Monoclinic ZrTiFe7 from first principles

This crystal was derived from Zr2Fe7 (C2/m; itself a constructed crystal) by making a 1 + 1 superlattice of Zr and Hf (001) planes, then replacing Hf by Ti.

How was it computed?
GPAW relaxed the cell in PBEsol, with GPAW's PBE PAW data sets, plane waves to 550 eV, Gaussian smearing of 0.1 eV. A copy was also relaxed with the machine-learned potential MACE-MPA-0.

Computing times, on virtual CPUs of a shared Intel Xeon server
Method | k-points | One run
PBEsol (GPAW) | 7×7×5 | 3.7 min on 8 CPUs
r2SCAN (VASP) | 7×7×5 | not given
MACE-MPA-0 | n/a | under 1 s on 1 CPU
One run is the wall time to compute the 9-atom cell from scratch, at fixed geometry with those k-points, plus any analysis of its bands, orbitals and charges, which differs between methods.

The relaxed crystal lies within 0.1 Å of the higher symmetry Fmm2. In a test of crystals so near a higher symmetry, about one in twenty had stopped over 1 meV per atom short of its minimum. The density of states is a broadened average over interpolated bands, and can be 20% or more from the value at the Fermi level itself. The spins were started parallel, and another order may lie lower.

Where are the atoms?
data_ZrTiFe7
_symmetry_space_group_name_H-M 'Cm'
_symmetry_Int_Tables_number 8
_cell_length_a 4.586
_cell_length_b 8.304
_cell_length_c 6.325
_cell_angle_alpha 90
_cell_angle_beta 110.68
_cell_angle_gamma 90
loop_
_atom_site_label
_atom_site_fract_x
_atom_site_fract_y
_atom_site_fract_z
Fe1 0.002 0 0.004
Fe2 0.251 0.25 0.002
Fe3 0.33 0.335 0.6523
Fe4 0.1664 0.166 0.341
Ti1 0.6325 0 0.2713
Zr1 0.3705 0 0.7341

What is known of its stability?
At 0 K, MACE-MPA-0 finds no imaginary vibration in a supercell of 72 atoms.

What does the calculation predict?
Formation energy (eV/atom): PBEsol gives −0.175, MACE-MPA-0 gives −0.146
Spin moment per atom (μB): PBEsol gives 1.29
Volume per atom (Å³): PBEsol gives 12.52, MACE-MPA-0 gives 13.31
Bulk modulus (GPa): MACE-MPA-0 gives 156
Density of states at E_F (states/eV per atom): PBEsol gives 1.03

It has no band gap in PBEsol, and the states at the Fermi level are mainly Fe d.